Relaxed point defects in Nb2O5 (C2/m)

Each is one defect in a periodic cell, named by the atoms that it adds and removes. Nearby atoms may have rearranged, and its site needn't be the most stable one. Unless it was free, the lattice is the bulk crystal's, which may come from another functional.

Rh in place of one Nb atom (Nb47O120Rh, charge -4), loosely relaxed in r2SCAN:
168
Lattice="0 11.3991 0 -14.3761 5.6996 0.0047 4.2024 5.6996 14.4938" pbc="T T T"
O -4.956 7.296 0.7
O -3.127 1.852 0.798
O -7.207 5.672 0.849
O -3.181 9.512 0.773
O -1.01 3.667 0.901
O -1.04 7.719 0.93
O -7.056 9.465 0.875
O -1.032 11.39 0.87
O -7.128 13.279 0.89
O -11.339 5.696 1.072
O -11.37 9.486 1.073
O -11.388 13.288 1.083
O -2.78 5.668 1.229
O -9.067 11.356 1.159
O -13.061 7.578 1.339
O -8.974 7.616 1.262
Nb -6.868 7.552 1.304
Nb -3.09 7.553 1.344
O -13.136 11.392 1.313
O -9.067 15.149 1.274
O -13.09 15.209 1.335
Nb -6.956 3.784 1.371
O -5.02 3.846 1.353
Nb -3.106 3.793 1.414
Nb -10.776 7.589 1.423
Nb -10.839 11.389 1.442
Nb -6.96 11.379 1.412
O -5.043 11.408 1.392
Nb -3.109 11.38 1.421
Nb -13.618 9.467 1.467
Nb -13.627 13.306 1.484
Nb -10.842 15.191 1.467
Nb -13.637 17.099 1.532
O -6.808 7.582 3.101
O -3.148 7.776 3.112
O -2.806 3.58 3.17
O -10.981 7.587 3.232
O -7.245 11.401 3.185
O -2.78 11.388 3.171
O -7.173 15.17 3.162
O 0.647 3.798 3.272
O 0.679 7.612 3.279
O -10.943 11.408 3.256
O 0.575 11.402 3.301
O -11.005 15.212 3.284
O -2.967 5.706 4.851
O -5.071 11.35 4.869
O -7.258 5.707 5.041
O -5.091 15.272 4.962
O -5.077 7.568 5.132
O -7.219 9.479 5.081
O -2.987 9.47 5.134
O 1.223 5.712 5.187
O -11.392 9.51 5.162
O 1.199 9.512 5.244
O -11.407 13.313 5.19
O -7.146 13.297 5.15
O -3.082 13.309 5.177
O 1.21 13.318 5.219
O -11.433 17.11 5.184
Nb -10.876 7.609 5.303
O -9.072 7.605 5.256
Nb -6.963 7.585 5.288
Nb -3.17 7.568 5.327
Nb -6.911 11.375 5.303
Nb -6.973 15.201 5.269
Nb -3.193 15.221 5.277
Nb 0.677 3.812 5.387
O -1.114 7.576 5.369
Nb 0.697 7.612 5.424
Nb -10.842 11.41 5.354
O -9.044 11.421 5.388
Nb -3.176 11.38 5.36
Nb -10.88 15.214 5.356
O -9.077 15.186 5.356
O -1.129 3.805 5.457
O -1.155 11.432 5.525
Nb 0.679 11.418 5.586
O -3.269 7.456 7.229
O -6.908 7.565 7.222
O -11.15 11.421 7.231
O -6.768 11.36 7.216
O -3.48 11.368 7.208
O -6.88 15.265 7.21
O -3.349 15.383 7.187
O -11.109 18.984 7.212
O 0.977 3.85 7.262
O 0.921 7.618 7.299
O -11.146 15.254 7.261
O 0.932 11.434 7.372
O -9.031 11.424 8.977
O -9.074 18.983 9.034
Nb -7.013 7.592 9.13
Nb -10.819 11.431 9.139
Nb -6.917 11.396 9.148
Nb -3.138 11.433 9.144
O -1.136 11.39 9.066
O -2.99 13.348 9.148
Nb -7.006 15.206 9.113
O -1.117 15.207 9.14
O -9.081 15.261 9.082
Nb -3.236 15.254 9.107
Nb -10.883 19.019 9.109
Nb -3.232 7.604 9.164
O -1.116 7.647 9.209
Nb 0.68 7.638 9.249
O -3.035 9.494 9.214
Nb -10.888 15.244 9.165
Nb 0.683 15.234 9.182
O 1.249 5.734 9.317
O -11.35 9.524 9.278
O -11.365 13.332 9.299
O -7.185 13.315 9.338
O 1.248 13.356 9.321
O -7.174 9.497 9.372
O 1.226 9.526 9.42
O -11.45 17.135 9.396
O -7.189 17.105 9.44
O -2.918 17.112 9.406
O -5.119 7.566 9.465
O -5.089 11.434 9.5
O -5.119 15.241 9.45
Nb 0.645 11.449 9.564
O -10.708 11.409 11.206
O -2.996 11.453 11.159
O -3.077 15.146 11.237
O 0.859 15.258 11.222
O -10.754 19.027 11.212
O 0.845 7.588 11.273
O -3.046 7.67 11.266
O -7.329 11.404 11.297
O -10.853 15.224 11.261
O -7.36 15.165 11.312
O -7.394 19.033 11.308
O 0.437 11.623 11.374
Nb 3.518 5.718 13.021
Nb -2.99 11.363 12.983
Nb 3.462 13.311 13.003
Nb -3.197 15.193 13.026
Nb 0.666 15.185 13.038
Nb 0.681 7.671 13.104
Nb 3.373 9.554 13.065
Nb -6.945 11.384 13.051
O -5.109 11.377 13.112
Nb -7.087 15.187 13.071
O -5.195 18.859 13.135
Nb -7.072 18.993 13.061
Nb -3.206 18.998 13.058
O 2.983 7.569 13.206
Rh -0.127 12.125 13.181
O -5.176 15.227 13.188
O -1.153 15.33 13.242
O 2.984 15.251 13.213
O -1.137 7.619 13.311
O -1.316 10.617 13.256
O 3.23 11.439 13.337
O 1.401 13.387 13.432
O 1.23 17.113 13.442
O 1.328 9.464 13.537
O -3.347 9.415 13.648
O -3.057 13.305 13.562
O -3.089 17.09 13.629
O -9.095 11.4 13.672
O -7.028 13.288 13.728
O -9.151 15.117 13.694
O -7.165 17.083 13.705
O -9.126 19.086 13.712
O -7.032 20.882 13.718

Rh in place of one Nb atom (Nb47O120Rh, charge -3, atomic moments summing to 1 μB), loosely relaxed in r2SCAN:
168
Lattice="0 11.3991 0 -14.3761 5.6996 0.0047 4.2024 5.6996 14.4938" pbc="T T T"
O -4.944 7.284 0.656
O -3.125 1.857 0.796
O -7.183 5.666 0.836
O -3.179 9.52 0.778
O -1.012 3.676 0.901
O -1.049 7.714 0.923
O -7.05 9.457 0.867
O -1.03 11.39 0.868
O -7.131 13.275 0.888
O -11.344 5.695 1.075
O -11.366 9.483 1.072
O -9.06 11.347 1.15
O -11.389 13.286 1.078
O -2.803 5.678 1.225
O -5.022 3.844 1.339
Nb -6.861 7.549 1.303
O -13.059 7.578 1.336
O -8.963 7.598 1.26
O -13.131 11.391 1.311
O -13.093 15.206 1.332
O -9.065 15.159 1.264
Nb -6.959 3.777 1.384
Nb -3.106 3.797 1.42
Nb -10.769 7.586 1.425
Nb -3.087 7.567 1.356
Nb -10.832 11.386 1.441
Nb -6.956 11.376 1.413
O -5.038 11.407 1.388
Nb -3.104 11.391 1.427
Nb -13.619 9.466 1.468
Nb -13.628 13.303 1.481
Nb -10.842 15.19 1.468
Nb -13.635 17.099 1.535
O -6.784 7.577 3.094
O -3.159 7.784 3.119
O -2.811 3.585 3.173
O -10.976 7.589 3.23
O -7.241 11.402 3.184
O -2.774 11.399 3.177
O -7.173 15.165 3.17
O 0.647 3.797 3.272
O 0.675 7.61 3.273
O -10.935 11.409 3.254
O 0.576 11.402 3.303
O -11.001 15.209 3.282
O -2.967 5.709 4.86
O -5.068 11.351 4.865
O -7.252 5.707 5.04
O -5.089 15.272 4.966
O -5.074 7.569 5.141
O -7.212 9.478 5.073
O -2.983 9.475 5.135
O 1.224 5.711 5.186
O -9.068 7.605 5.249
O -11.39 9.511 5.161
O 1.199 9.512 5.24
O -11.406 13.312 5.189
O -7.142 13.295 5.157
O -3.078 13.31 5.182
O 1.211 13.318 5.218
O -11.431 17.11 5.184
Nb -10.871 7.61 5.304
Nb -6.961 7.583 5.295
Nb -3.17 7.571 5.334
Nb -6.91 11.373 5.3
Nb -3.175 11.384 5.343
Nb -6.972 15.199 5.28
Nb -3.196 15.225 5.284
Nb 0.677 3.812 5.383
O -1.111 7.578 5.364
Nb 0.698 7.612 5.421
Nb -10.839 11.409 5.352
O -9.04 11.418 5.389
Nb -10.877 15.214 5.356
O -9.074 15.186 5.356
O -1.128 3.806 5.454
O -1.153 11.433 5.523
Nb 0.68 11.417 5.578
O -3.259 7.469 7.235
O -6.915 7.568 7.225
O -11.148 11.42 7.233
O -6.755 11.352 7.218
O -3.484 11.369 7.209
O -6.875 15.266 7.217
O -3.348 15.372 7.195
O -11.103 18.99 7.213
O 0.975 3.848 7.264
O 0.921 7.619 7.299
O -11.145 15.251 7.26
O 0.931 11.435 7.372
O -9.029 11.421 8.985
O -9.072 18.986 9.05
Nb -7.01 7.591 9.133
Nb -10.82 11.43 9.135
Nb -6.922 11.393 9.139
Nb -3.164 11.431 9.118
O -1.14 11.394 9.071
Nb -7.002 15.203 9.118
O -1.119 15.214 9.142
O -9.078 15.261 9.085
Nb -3.236 15.251 9.113
Nb -10.88 19.021 9.109
Nb -3.229 7.608 9.167
O -1.116 7.636 9.214
Nb 0.68 7.636 9.243
O -3.023 9.5 9.241
O -2.989 13.34 9.185
Nb -10.884 15.244 9.162
Nb 0.68 15.237 9.175
O 1.247 5.734 9.323
O -11.356 9.525 9.286
O -11.366 13.333 9.304
O -7.183 13.31 9.341
O 1.24 13.35 9.314
O -7.171 9.5 9.381
O 1.219 9.534 9.405
O -11.449 17.136 9.383
O -7.179 17.104 9.443
O -2.937 17.111 9.409
O -5.116 7.579 9.463
O -5.088 11.433 9.526
Nb 0.643 11.448 9.524
O -5.117 15.229 9.465
O -10.711 11.409 11.211
O -2.992 11.436 11.186
O -3.07 15.158 11.249
O 0.844 15.253 11.224
O -10.771 19.022 11.218
O 0.846 7.605 11.271
O -3.045 7.665 11.271
O -7.336 11.404 11.304
O -10.859 15.235 11.261
O -7.371 15.163 11.316
O -7.386 19.03 11.311
O 0.47 11.602 11.363
Nb 3.518 5.721 13.021
Nb -3.059 11.372 12.986
Nb 3.457 13.311 13.006
Nb -3.227 15.199 13.031
Nb 0.666 15.233 13.042
Nb 0.68 7.688 13.1
Nb 3.37 9.561 13.062
Nb -6.971 11.382 13.054
O -5.113 11.368 13.124
Rh -0.134 12.093 13.143
Nb -7.108 15.185 13.072
O -5.189 18.863 13.148
Nb -7.069 18.991 13.063
Nb -3.204 18.998 13.059
O 2.984 7.574 13.203
O -5.18 15.216 13.189
O 2.972 15.25 13.21
O -1.142 15.278 13.245
O -1.136 7.627 13.311
O -1.293 10.647 13.252
O 3.208 11.443 13.34
O 1.354 13.388 13.426
O 1.232 17.126 13.44
O 1.324 9.474 13.536
O -3.06 13.29 13.55
O -3.325 9.422 13.641
O -3.064 17.082 13.62
O -9.091 11.399 13.669
O -7.028 13.285 13.723
O -9.153 15.122 13.692
O -7.159 17.079 13.701
O -9.132 19.079 13.703
O -7.037 20.882 13.713

Hf in place of one Nb atom (HfNb47O120, charge -1), loosely relaxed in r2SCAN:
168
Lattice="0 11.3991 0 -14.3761 5.6996 0.0047 4.2024 5.6996 14.4938" pbc="T T T"
O -3.087 1.894 0.816
O -1.047 3.8 0.844
O -3.087 5.7 0.828
O -1.047 7.601 0.844
O -3.087 9.506 0.816
O -1.039 11.4 0.845
O -7.178 5.7 0.92
O -7.146 9.502 0.89
O -7.146 13.296 0.89
O -11.4 5.699 1.065
O -11.41 9.502 1.06
O -9.061 11.401 1.15
O -11.41 13.296 1.06
O -9.066 7.624 1.17
O -9.066 15.176 1.17
O -5.029 3.801 1.336
O -13.126 7.602 1.308
O -5.029 7.601 1.336
O -13.128 11.4 1.309
O -13.126 15.198 1.308
Nb -6.975 3.801 1.425
Nb -3.118 3.794 1.44
Nb -10.842 7.602 1.431
Nb -6.975 7.597 1.425
Nb -3.118 7.606 1.44
Nb -10.836 11.399 1.431
Nb -6.966 11.399 1.43
O -5.023 11.4 1.356
Nb -3.108 11.4 1.447
Nb -10.842 15.195 1.43
Nb -13.651 9.5 1.483
Nb -13.651 13.3 1.483
Nb -13.646 17.1 1.505
O -2.794 3.788 3.181
O -10.972 7.601 3.24
O -7.194 7.608 3.202
O -2.793 7.611 3.181
O -10.955 11.398 3.239
O -7.206 11.4 3.203
O -2.778 11.399 3.186
O -10.972 15.195 3.24
O -7.194 15.192 3.202
O 0.571 3.801 3.266
O 0.57 7.599 3.267
O 0.579 11.4 3.28
O -5.076 7.598 4.921
O -5.073 11.401 4.908
O -5.076 15.204 4.921
O -3.01 5.7 5.079
O -11.409 9.502 5.147
O -3.016 9.497 5.097
O -11.41 13.297 5.146
O -3.016 13.303 5.096
O -7.206 5.7 5.163
O 1.199 5.701 5.158
O -7.202 9.499 5.17
O 1.196 9.494 5.186
O -7.202 13.3 5.17
O 1.196 13.306 5.186
O -11.406 17.099 5.158
Nb -10.858 7.602 5.318
Nb -6.943 7.596 5.318
Nb -10.853 11.401 5.326
Nb -6.932 11.395 5.322
Nb -10.858 15.199 5.317
Nb -6.944 15.194 5.319
Nb 0.669 3.802 5.396
O -9.059 7.602 5.356
Nb -3.206 7.599 5.365
Nb 0.669 7.6 5.396
O -9.056 11.402 5.363
Nb -3.197 11.401 5.366
O -9.059 15.203 5.355
Nb -3.206 15.202 5.365
O -1.136 3.799 5.488
O -1.136 7.601 5.488
O -1.139 11.4 5.515
Nb 0.676 11.401 5.469
O -6.766 7.596 7.244
O -11.151 11.398 7.224
O -6.771 11.4 7.243
O -3.438 11.399 7.242
O -11.146 15.179 7.216
O -6.766 15.204 7.244
O -11.146 19.016 7.216
O 0.986 3.838 7.267
O -3.413 7.585 7.253
O 0.985 7.562 7.267
O 1.013 11.4 7.29
O -3.413 15.212 7.253
O -9.038 11.399 9.008
O -9.042 15.199 9.008
O -9.042 18.998 9.008
Nb -6.969 7.597 9.133
O -1.115 7.601 9.125
Nb -10.839 11.398 9.105
Nb -6.964 11.398 9.142
O -1.13 11.396 9.078
Nb -10.846 15.198 9.093
Nb -6.97 15.198 9.134
O -1.115 15.192 9.124
Nb -10.845 18.996 9.094
Nb -3.231 7.602 9.179
Nb 0.683 7.597 9.17
Nb -3.218 11.404 9.165
Nb -3.231 15.206 9.179
Nb 0.683 15.199 9.169
O 1.246 5.699 9.347
O -11.363 9.5 9.324
O -2.975 9.496 9.317
O 1.243 9.485 9.289
Nb 0.662 11.398 9.276
O -11.363 13.296 9.325
O -2.975 13.303 9.317
O 1.243 13.312 9.29
O -11.358 17.097 9.31
O -2.961 17.099 9.338
O -7.164 9.495 9.399
O -7.164 13.302 9.4
O -7.17 17.098 9.406
O -5.098 11.397 9.546
O -5.1 7.59 9.578
O -5.1 15.206 9.578
O -10.73 11.399 11.228
O 0.791 11.4 11.197
O -10.759 15.196 11.224
O 0.788 15.199 11.25
O -10.759 18.999 11.224
O -2.973 7.605 11.293
O 0.789 7.602 11.25
O -7.343 11.399 11.313
O -3.008 11.398 11.261
O -7.394 15.196 11.314
O -2.973 15.191 11.293
O -7.394 19.003 11.314
Nb 3.503 5.699 13.016
Nb 3.463 9.495 13.008
Nb 3.463 13.302 13.008
Nb 0.668 7.598 13.062
Nb -6.997 11.399 13.057
Nb -3.1 11.399 13.054
Hf 0.686 11.399 13.109
Nb -7.064 15.199 13.054
O -5.155 15.228 13.14
Nb -3.205 15.199 13.07
Nb 0.668 15.2 13.061
Nb -7.064 18.998 13.054
O -5.155 18.966 13.14
Nb -3.206 18.998 13.07
O 2.964 7.59 13.193
O -5.132 11.397 13.187
O 2.95 11.398 13.19
O 2.964 15.207 13.193
O -1.112 7.606 13.341
O -1.112 15.19 13.342
O 1.252 9.469 13.449
O -1.187 11.397 13.356
O 1.252 13.329 13.449
O 1.238 17.098 13.442
O -3.078 9.483 13.618
O -3.078 13.314 13.618
O -3.018 17.098 13.617
O -9.112 11.398 13.663
O -7.084 13.308 13.692
O -9.141 15.199 13.661
O -7.106 17.098 13.691
O -9.141 18.997 13.661
O -7.084 20.888 13.692

Hf in place of one Nb atom (HfNb47O120, charge +1), loosely relaxed in r2SCAN:
168
Lattice="0 11.3991 0 -14.3761 5.6996 0.0047 4.2024 5.6996 14.4938" pbc="T T T"
O -3.084 1.865 0.798
O -1.048 3.77 0.846
O -3.079 5.649 0.828
O -1.04 7.574 0.848
O -1.026 11.386 0.832
O -7.137 5.707 0.906
O -7.128 9.509 0.899
O -3.078 9.469 0.854
O -7.133 13.298 0.912
O -11.398 5.691 1.066
O -9.044 7.592 1.145
O -11.395 9.489 1.073
O -11.399 13.285 1.067
O -9.046 11.389 1.184
O -9.055 15.182 1.166
O -5.022 3.778 1.344
O -13.108 7.594 1.325
O -13.116 11.384 1.315
O -13.119 15.183 1.298
Nb -6.978 3.82 1.438
Nb -10.818 7.59 1.432
Nb -6.956 7.62 1.433
O -5.015 7.576 1.354
Nb -10.825 11.387 1.446
Nb -6.95 11.409 1.445
O -5.006 11.39 1.417
Nb -3.092 11.363 1.445
Nb -10.836 15.186 1.433
Nb -3.128 3.737 1.453
Nb -3.104 7.541 1.463
Nb -13.651 9.487 1.482
Nb -13.641 13.286 1.484
Nb -13.629 17.088 1.489
O -2.848 3.623 3.217
O -2.801 7.446 3.207
O -10.906 7.574 3.248
O -7.186 7.721 3.211
O -7.194 11.446 3.235
O -2.682 11.42 3.178
O -10.973 15.175 3.243
O -7.193 15.289 3.214
O 0.531 3.805 3.266
O 0.576 7.593 3.27
O -10.951 11.379 3.259
O 0.62 11.378 3.27
O -4.934 11.97 4.854
O -5.128 15.572 4.925
O -5.101 7.238 4.962
O -3.365 9.392 4.979
O -11.477 9.517 5.149
O -6.575 9.672 5.135
O -3.976 13.105 5.122
O -2.829 5.586 5.233
O 1.066 5.658 5.21
O -7.46 5.876 5.189
O 1.207 9.496 5.176
O -11.449 13.257 5.152
O 1.277 13.296 5.151
O -7.13 13.464 5.169
O -11.323 17.113 5.182
Nb -10.792 7.677 5.312
Nb -6.902 7.832 5.308
O -9.003 8.014 5.343
Hf -3.022 11.266 5.313
Nb -10.88 11.391 5.345
Nb -7.047 11.654 5.326
Nb -10.87 15.185 5.32
Nb -3.297 15.225 5.329
Nb -7.007 15.502 5.33
O -1.241 3.339 5.399
Nb 0.555 3.712 5.373
Nb -3.266 7.56 5.397
Nb 0.625 7.577 5.387
O -9.026 11.365 5.381
Nb 0.768 11.401 5.416
O -9.07 15.15 5.352
O -1.18 7.701 5.462
O -1.059 11.55 5.453
O 0.874 3.769 7.245
O -6.797 7.708 7.231
O -11.161 11.375 7.212
O -6.79 11.504 7.213
O -3.394 15.04 7.212
O -11.153 15.152 7.217
O -6.786 15.321 7.233
O -11.097 18.981 7.201
O -3.415 7.632 7.259
O 0.959 7.603 7.26
O -3.295 11.276 7.263
O 1.013 11.383 7.277
O -9.043 11.404 8.988
O -9.036 15.212 9.008
O -9.035 18.993 9.044
O -1.115 7.56 9.136
Nb -6.97 7.685 9.13
Nb -3.199 11.344 9.123
Nb -10.829 11.382 9.121
O -1.085 11.364 9.144
Nb -6.944 11.481 9.126
Nb -10.834 15.178 9.097
Nb -6.964 15.277 9.132
Nb -10.836 18.982 9.096
Nb -3.232 7.564 9.22
Nb 0.679 7.575 9.162
Nb 0.702 11.375 9.202
Nb -3.231 15.135 9.159
O -1.119 15.179 9.179
Nb 0.676 15.18 9.169
O -2.995 17.057 9.213
O 1.238 5.676 9.319
O -11.371 9.48 9.288
O 1.248 9.477 9.345
O -11.362 13.274 9.315
O -2.949 13.259 9.343
O 1.249 13.282 9.324
O -11.356 17.078 9.31
O -7.176 9.546 9.398
O -2.946 9.452 9.405
O -7.173 13.342 9.395
O -7.14 17.143 9.402
O -5.091 11.394 9.508
O -5.101 7.609 9.573
O -5.095 15.171 9.554
O 0.793 7.563 11.246
O -10.751 11.355 11.226
O -10.744 15.173 11.226
O -10.765 18.985 11.227
O -2.978 7.498 11.309
O -7.356 11.431 11.305
O -2.984 11.389 11.301
O 0.81 11.389 11.266
O -7.373 15.231 11.315
O -2.991 15.224 11.286
O 0.807 15.171 11.259
O -7.365 19.027 11.318
Nb 3.487 5.672 13.02
Nb 3.48 9.472 13.009
Nb -7.043 11.401 13.048
Nb 3.477 13.273 13.013
Nb 0.669 7.569 13.052
Nb -3.194 11.399 13.065
Nb 0.672 11.371 13.078
Nb -7.048 15.201 13.055
Nb -3.194 15.201 13.063
Nb 0.675 15.168 13.064
Nb -7.052 18.997 13.058
Nb -3.198 18.986 13.088
O 2.955 7.569 13.183
O -5.142 11.392 13.173
O 2.96 11.373 13.199
O -5.138 15.196 13.163
O 2.956 15.174 13.211
O -5.138 18.982 13.173
O -1.104 7.585 13.347
O -1.103 11.38 13.348
O -1.102 15.192 13.341
O 1.237 9.468 13.437
O 1.238 13.269 13.457
O 1.234 17.067 13.46
O -3.019 9.49 13.613
O -3.006 13.305 13.61
O -9.118 11.388 13.653
O -7.08 13.296 13.691
O -9.128 15.181 13.667
O -7.081 17.091 13.698
O -3.006 17.093 13.651
O -9.127 18.978 13.66
O -7.08 20.892 13.689

Hf in place of one Nb atom (HfNb47O120, charge +3, atomic moments summing to 1.7 μB), loosely relaxed in r2SCAN:
168
Lattice="0 11.3991 0 -14.3761 5.6996 0.0047 4.2024 5.6996 14.4938" pbc="T T T"
O -3.102 1.89 0.732
O -1.061 3.766 0.848
O -1.048 7.606 0.842
O -3.1 9.492 0.769
O -1.037 11.392 0.794
O -7.146 5.706 0.889
O -3.068 5.669 0.935
O -7.145 9.519 0.854
O -7.145 13.299 0.858
O -11.397 5.69 1.064
O -11.406 9.488 1.052
O -9.067 11.403 1.12
O -11.4 13.292 1.054
O -9.045 7.606 1.163
O -9.038 15.203 1.225
O -5.011 3.784 1.3
O -13.117 7.589 1.307
O -5.02 7.608 1.34
O -13.125 11.387 1.293
O -5.033 11.403 1.312
Nb -3.153 11.389 1.308
O -13.117 15.191 1.283
Nb -6.945 3.777 1.441
Nb -10.825 7.591 1.434
Nb -6.954 7.629 1.438
Nb -10.849 11.389 1.427
Nb -7.016 11.409 1.403
Nb -10.828 15.191 1.445
Nb -3.108 3.739 1.483
Nb -3.102 7.592 1.466
Nb -13.655 9.484 1.476
Nb -13.642 13.295 1.467
Nb -13.65 17.088 1.467
O -2.734 11.468 3.078
O -2.886 3.448 3.238
O -10.947 7.59 3.247
O -7.179 7.592 3.213
O -2.817 7.769 3.21
O -10.968 11.377 3.238
O -7.202 11.371 3.176
O -7.069 15.149 3.229
O 0.543 3.793 3.264
O 0.608 7.588 3.257
O 0.579 11.369 3.253
O -10.996 15.173 3.254
O -3.076 5.679 4.823
O -5.076 11.54 4.88
O -5.042 7.598 4.962
Hf -3.117 11.352 5.037
O -6.98 5.602 5.142
O -4.946 14.79 5.113
O 1.138 5.629 5.183
O -7.091 9.448 5.176
O -11.457 9.456 5.173
O 1.137 9.468 5.196
O -7.338 13.238 5.152
O -11.406 13.262 5.179
O 1.247 13.268 5.155
O -11.423 17.066 5.168
O -9.024 7.511 5.341
Nb -6.947 7.489 5.312
Nb -10.837 7.556 5.31
Nb -10.844 11.342 5.308
O -9.061 11.258 5.349
Nb -6.897 11.319 5.277
Nb -6.873 15.043 5.321
Nb -10.817 15.161 5.311
O -9.026 15.242 5.349
O -1.224 3.444 5.397
Nb 0.636 3.714 5.369
Nb -3.14 3.983 5.389
O -1.15 7.462 5.422
Nb 0.659 7.537 5.357
Nb -3.212 7.642 5.411
O -2.999 9.492 5.428
Nb 0.68 11.367 5.367
O -1.126 11.617 5.392
O -3.247 12.929 6.533
O 0.869 3.777 7.244
O -6.82 7.532 7.244
O -11.154 11.38 7.224
O -6.761 11.401 7.227
O -3.36 11.761 7.167
O -11.138 15.195 7.225
O -11.121 18.988 7.221
O -3.346 7.342 7.263
O 0.937 7.584 7.257
O 0.918 11.389 7.263
O -6.818 15.131 7.254
O -3.254 15.629 7.262
O -3.154 9.687 8.83
O -9.02 11.47 9.015
O -9.028 15.27 9.037
O -9.022 19.003 9.049
Nb -6.987 7.556 9.126
Nb 0.668 7.637 9.14
Nb -6.992 11.346 9.087
Nb -10.845 11.427 9.083
O -1.156 11.458 9.134
Nb -7.02 15.137 9.131
Nb -10.859 15.226 9.092
Nb -10.845 19.019 9.099
O -1.154 7.707 9.152
Nb -3.217 7.831 9.155
Nb 0.667 11.433 9.161
O -3.12 13.41 9.204
Nb 0.679 15.233 9.172
O -1.138 15.271 9.177
Nb -3.191 15.435 9.205
O 1.229 5.716 9.301
O -11.386 9.512 9.286
O 1.233 9.521 9.323
O -11.385 13.318 9.296
O 1.23 13.316 9.308
O -11.4 17.116 9.301
O -7.096 9.5 9.412
O -5.09 7.714 9.531
Nb -3.196 11.572 9.491
O -7.049 13.292 9.476
O -5.088 15.269 9.517
O -6.994 17.089 9.464
O -5.087 11.457 9.552
O -3.093 17.254 9.584
O 0.807 7.579 11.207
O -2.997 7.978 11.242
O -10.762 11.381 11.203
O 0.737 11.41 11.246
O -10.761 15.209 11.216
O 0.8 15.184 11.227
O -10.774 18.985 11.218
O -7.361 11.377 11.313
O -2.976 15.132 11.273
O -7.393 15.196 11.316
O -7.384 19.002 11.312
O -2.896 11.383 11.365
Nb 3.477 5.686 12.992
Nb 0.659 7.604 13.013
Nb 3.467 9.488 13.001
Nb 3.471 13.288 13.007
Nb 0.657 15.167 13.039
Nb -7.053 18.993 13.049
Nb -3.201 19.061 13.013
Nb -7.082 11.388 13.051
Nb 0.659 11.385 13.059
Nb -7.066 15.19 13.055
O -5.144 15.185 13.144
Nb -3.214 15.223 13.053
O -5.13 19.001 13.125
O 2.941 7.584 13.157
O -5.121 11.397 13.163
Nb -3.229 11.421 13.217
O 2.94 11.389 13.207
O 2.94 15.19 13.173
O -1.123 7.6 13.275
O -1.118 15.187 13.314
O 1.233 9.493 13.419
O -1.106 11.389 13.385
O 1.205 17.086 13.435
O 1.228 13.278 13.452
O -3.032 17.13 13.503
O -9.121 11.387 13.635
O -3.017 13.308 13.638
O -3.025 9.512 13.673
O -7.072 13.283 13.683
O -9.139 15.18 13.661
O -7.082 17.093 13.679
O -9.13 18.995 13.652
O -7.055 20.894 13.693
